Relaxed surfaces of PrZn3P3 (P63/mmc)

Miller indices refer to the conventional cell with roughly a = 4.0 Å, c = 20.0 Å. A slab's termination, or an adsorbate's site, needn't be the most stable one. Unless it was free, the lattice is the bulk crystal's, which may come from another functional.

A (10-10) slab (18 P, 6 Pr and 18 Zn atoms), relaxed in r2SCAN:
42
Lattice="4.0317 0 0 0 20.1084 0 0 0 27.1984" pbc="T T F"
P 2.016 5.027 7.466
Zn 2.016 2.937 8.451
Zn 2.016 7.117 8.451
Zn 0 5.027 8.73
P 0 1.745 8.936
P 0 8.31 8.936
Pr 2.016 0.032 10.128
Pr 2.016 10.022 10.128
P 0 5.027 11.134
Zn 0 2.596 11.244
Zn 0 7.458 11.244
P 0 11.872 11.24
P 0 18.29 11.24
Zn 0 15.081 11.655
Zn 2.016 5.027 12.261
P 2.016 1.785 12.409
P 2.016 8.269 12.409
Zn 2.016 12.588 12.406
Zn 2.016 17.574 12.406
P 2.016 15.081 12.563
Pr 0 0 13.599
Pr 0 10.054 13.599
P 2.016 5.027 14.636
Zn 2.016 2.534 14.793
Zn 2.016 7.52 14.793
P 2.016 11.839 14.79
P 2.016 18.323 14.79
Zn 2.016 15.081 14.937
Zn 0 5.027 15.543
P 0 1.818 15.958
P 0 8.236 15.958
Zn 0 12.65 15.954
Zn 0 17.512 15.954
P 0 15.081 16.065
Pr 2.016 10.087 17.07
Pr 2.016 20.076 17.07
P 0 11.799 18.262
P 0 18.364 18.262
Zn 0 15.081 18.469
Zn 2.016 12.991 18.748
Zn 2.016 17.172 18.748
P 2.016 15.081 19.732

A (0001) slab (6 P, 2 Pr and 6 Zn atoms), relaxed in r2SCAN with the first 7 atoms held:
14
Lattice="4.0317 0 0 -2.0158 3.4915 0 0 0 33.2706" pbc="T T F"
Pr 0 0 12.807
P 2.016 1.164 14.608
Zn 0 2.328 15.436
Zn 2.016 1.164 17.834
P 0 2.328 17.834
Zn 0 2.328 20.232
P 2.016 1.164 21.06
Zn 0 2.328 7.696
P 2.016 1.164 7.809
Zn 2.016 1.164 10.153
P 0 2.328 11.055
Pr 0 0 22.817
P 0 2.328 24.881
Zn 2.016 1.164 25.169

A (10-12) slab (24 P, 8 Pr and 24 Zn atoms), relaxed in r2SCAN with the first 24 atoms held:
56
Lattice="4.0317 0 0 0 21.2864 0 0 0 28.6711" pbc="T T F"
P 2.016 2.076 12.137
Zn 0 12.719 12.137
P 0 19.933 12.178
Zn 2.016 10.073 12.45
Pr 0 7.207 12.686
Pr 2.016 17.85 12.686
Zn 2.016 4.341 12.923
Zn 0 1.694 13.236
P 2.016 12.338 13.236
P 0 15.767 13.195
Zn 2.016 14.603 14.023
P 0 4.742 14.294
P 2.016 8.526 14.377
Zn 0 19.952 14.648
P 0 0.931 15.435
Zn 2.016 11.574 15.435
P 2.016 18.788 15.476
Zn 0 8.927 15.748
Pr 2.016 6.062 15.985
Pr 0 16.705 15.985
Zn 0 3.196 16.222
Zn 2.016 0.549 16.534
P 0 11.192 16.534
P 2.016 14.622 16.493
P 2.016 10.855 7.768
P 0 3.298 8.616
Zn 0 0.989 8.8
P 2.016 21.05 8.88
Zn 0 11.137 8.995
Zn 2.016 12.917 9.046
Pr 2.016 8.643 9.409
Pr 0 18.991 9.433
Zn 2.016 2.761 9.831
P 0 13.565 9.947
P 2.016 17.005 9.899
Zn 0 4.909 10.191
Zn 0 15.84 10.656
P 2.016 5.958 10.963
P 0 9.649 11.07
Zn 2.016 21.054 11.34
Zn 0 13.501 17.331
P 2.016 3.62 17.601
P 0 7.311 17.709
Zn 2.016 18.715 18.015
Zn 2.016 8.36 18.48
P 2.016 20.99 18.724
Zn 0 10.508 18.84
P 0 17.55 18.772
Pr 2.016 15.564 19.238
Pr 0 4.626 19.262
Zn 0 0.351 19.626
Zn 2.016 2.132 19.676
P 0 13.505 19.792
Zn 2.016 12.28 19.871
P 2.016 9.971 20.055
P 0 2.414 20.903

A (0001) slab (12 P, 4 Pr and 12 Zn atoms), relaxed in r2SCAN:
28
Lattice="4.0317 0 0 0 6.9831 0 0 0 35.6684" pbc="T T F"
Zn 2.016 5.468 7.577
P 0 4.632 7.713
Zn 0 4.705 10.018
Zn 2.016 1.124 10.502
P 0 2.309 10.936
P 2.016 5.812 11.031
Pr 2.016 3.501 12.793
Pr 0 6.938 12.873
P 2.016 1.157 14.641
P 0 4.609 14.617
Zn 2.016 5.778 15.448
Zn 0 2.293 15.465
Zn 2.016 1.448 17.789
P 2.016 6.115 17.815
P 0 2.623 17.853
Zn 0 4.94 17.88
Zn 0 2.287 20.221
Zn 2.016 5.784 20.203
P 0 4.648 21.028
P 2.016 1.118 21.052
Pr 2.016 3.447 22.795
Pr 0 0.009 22.875
P 0 2.321 24.638
P 2.016 5.8 24.732
Zn 0 4.616 25.167
Zn 2.016 1.213 25.65
P 2.016 1.14 27.956
Zn 0 1.977 28.091

A (10-13) slab (48 P, 16 Pr and 48 Zn atoms), relaxed in r2SCAN with the first 42 atoms held:
112
Lattice="8.0633 0 0 2.0158 22.673 0 0 0 27.9464" pbc="T T F"
P 2.016 4.631 12.109
P 6.048 4.631 12.109
P 4.032 12.3 12.167
P 8.063 12.3 12.167
P 2.016 19.969 12.225
P 6.048 19.969 12.225
Pr 4.032 17.834 12.425
Pr 8.063 17.834 12.425
P 2.016 15.699 12.625
P 6.048 15.699 12.625
P 2.016 0.695 12.683
P 6.048 0.695 12.683
P 4.032 8.363 12.741
P 8.063 8.363 12.741
Zn 4.032 14.427 13.275
Zn 8.063 14.427 13.275
Zn 4.032 0.157 13.715
Zn 8.063 0.157 13.715
Zn 2.016 2.821 13.791
Zn 6.048 2.821 13.791
Pr 4.032 5.691 13.973
Pr 8.063 5.691 13.973
Zn 2.016 8.56 14.156
Zn 6.048 8.56 14.156
Zn 4.032 11.225 14.231
Zn 8.063 11.225 14.231
Zn 2.016 19.628 14.672
Zn 6.048 19.628 14.672
P 4.032 3.018 15.206
P 8.063 3.018 15.206
P 2.016 10.687 15.263
P 6.048 10.687 15.263
P 4.032 18.356 15.321
P 8.063 18.356 15.321
Pr 2.016 16.221 15.521
Pr 6.048 16.221 15.521
P 4.032 14.086 15.722
P 8.063 14.086 15.722
P 2.016 6.75 15.837
P 6.048 6.75 15.837
P 2.016 21.755 15.78
P 6.048 21.755 15.78
Pr 8.064 8.888 7.993
Zn 1.21 11.797 8.41
Zn 6.853 11.796 8.412
Zn 4.031 14.92 8.815
Zn 8.063 15.065 8.829
P 4.031 6.255 9.036
P 8.063 6.376 8.988
P 1.989 13.941 8.985
P 6.074 13.941 8.984
P 8.065 21.548 9.101
P 4.028 21.554 9.101
Zn 4.032 0.154 9.194
Zn 8.061 0.184 9.223
P 4.031 17.288 9.444
Pr 2.02 19.553 9.397
Pr 6.042 19.55 9.395
P 8.07 2.416 9.53
P 8.063 17.364 9.474
P 2.043 9.976 9.627
P 6.02 9.975 9.626
P 4.038 2.354 9.673
Zn 2.015 16.141 10.284
Zn 6.048 16.141 10.285
Zn 4.031 4.546 10.606
Zn 8.063 4.562 10.581
Zn 1.979 2.124 10.77
Zn 6.097 2.125 10.771
Pr 2.06 7.26 10.79
Pr 6.004 7.261 10.791
Zn 4.032 10.075 11.007
Zn 8.063 10.092 11.052
Zn 2.023 12.645 11.051
Zn 6.04 12.65 11.054
Zn 4.034 21.274 11.552
Zn 8.061 21.274 11.55
Zn 2.014 12.781 16.394
Zn 6.05 12.781 16.396
Zn 4.032 1.29 16.894
Zn 8.063 1.307 16.94
Zn 4.025 21.41 16.895
Zn 8.07 21.405 16.893
Pr 1.971 4.121 17.156
Pr 6.091 4.121 17.156
Zn 2.053 9.258 17.176
Zn 5.998 9.257 17.175
Zn 8.064 6.836 17.341
Zn 4.032 6.82 17.365
Zn 4.032 17.914 17.662
Zn 8.063 17.914 17.661
P 1.988 1.405 18.319
P 6.075 1.407 18.32
P 8.057 9.028 18.274
P 4.025 8.966 18.416
Pr 4.027 14.502 18.55
P 6.047 16.691 18.472
P 2.016 16.767 18.502
Pr 8.068 14.504 18.551
Zn 4.034 11.198 18.723
Zn 8.063 11.228 18.752
P 2.02 12.501 18.845
P 6.045 12.506 18.845
P 8.064 5.126 18.91
P 4.032 5.006 18.959
P 4.059 20.113 18.962
P 8.037 20.114 18.962
Zn 6.048 18.99 19.118
Zn 2.016 19.135 19.132
Zn 4.838 22.258 19.536
Zn 7.258 22.259 19.535
Pr 4.031 2.494 19.953

A (10-11) slab (36 P, 12 Pr and 36 Zn atoms), relaxed in r2SCAN with the first 36 atoms held:
84
Lattice="8.0633 0 0 2.0158 20.4093 0 0 0 27.4585" pbc="T T F"
Zn 4.032 16.823 11.467
Zn 8.063 16.823 11.467
P 4.032 4.157 11.63
P 8.063 4.157 11.63
Zn 4.032 6.519 12.04
Zn 8.063 6.519 12.04
P 2.016 0.779 12.225
P 6.048 0.779 12.225
Zn 2.016 3.957 12.777
Zn 6.048 3.957 12.777
P 4.032 10.884 12.798
P 8.063 10.884 12.798
Pr 2.016 19.215 13.064
Pr 6.048 19.215 13.064
P 2.016 7.136 13.329
P 6.048 7.136 13.329
Zn 4.032 14.063 13.35
Zn 8.063 14.063 13.35
P 4.032 17.241 13.902
P 8.063 17.241 13.902
Zn 2.016 11.501 14.087
Zn 6.048 11.501 14.087
P 2.016 13.863 14.497
P 6.048 13.863 14.497
Zn 2.016 1.197 14.66
Zn 6.048 1.197 14.66
Pr 4.032 8.711 14.784
Pr 8.063 8.711 14.784
Zn 2.016 16.226 14.907
Zn 6.048 16.226 14.907
P 2.016 3.559 15.07
P 6.048 3.559 15.07
Zn 2.016 5.922 15.481
Zn 6.048 5.922 15.481
P 4.032 0.181 15.665
P 8.063 0.181 15.665
P 2.016 4.76 7.956
P 6.047 4.764 7.962
Zn 2.016 2.552 8.53
Zn 6.047 2.555 8.532
P 4.032 1.297 8.786
P 8.063 1.3 8.786
Zn 2.016 6.661 9.239
Zn 6.047 6.668 9.243
Zn 4.03 4.565 9.255
Zn 8.065 4.566 9.255
Pr 4.029 19.882 9.671
Pr 8.066 19.882 9.671
P 4.025 7.752 9.895
P 8.07 7.751 9.894
P 2.016 17.73 10.347
Zn 2.016 15.299 10.399
Zn 6.048 15.429 10.372
P 6.047 17.813 10.359
P 4.052 14.408 10.909
P 8.044 14.408 10.909
Zn 4.848 12.227 11.054
Zn 7.247 12.227 11.054
Zn 4.031 1.783 11.217
Zn 8.064 1.783 11.219
Pr 6.048 9.237 11.309
Pr 2.016 9.194 11.37
Zn 4.032 4.224 15.93
Zn 8.063 4.225 15.93
P 2.016 10.272 16.206
P 6.048 10.272 16.195
Pr 4.032 18.621 16.462
Pr 8.063 18.621 16.462
P 4.028 6.461 16.8
P 8.067 6.461 16.8
Zn 2.016 13.241 16.812
Zn 6.048 13.245 16.819
P 2.016 16.703 17.314
P 6.048 16.7 17.312
Zn 4.032 10.874 17.635
Zn 8.063 10.874 17.635
Zn 4.031 15.459 17.614
Zn 8.064 15.459 17.614
P 4.031 13.223 18.037
P 8.064 13.223 18.038
Pr 2.016 8.243 18.277
Pr 6.047 8.23 18.276
P 4.04 9.607 19.618
P 8.055 9.606 19.617
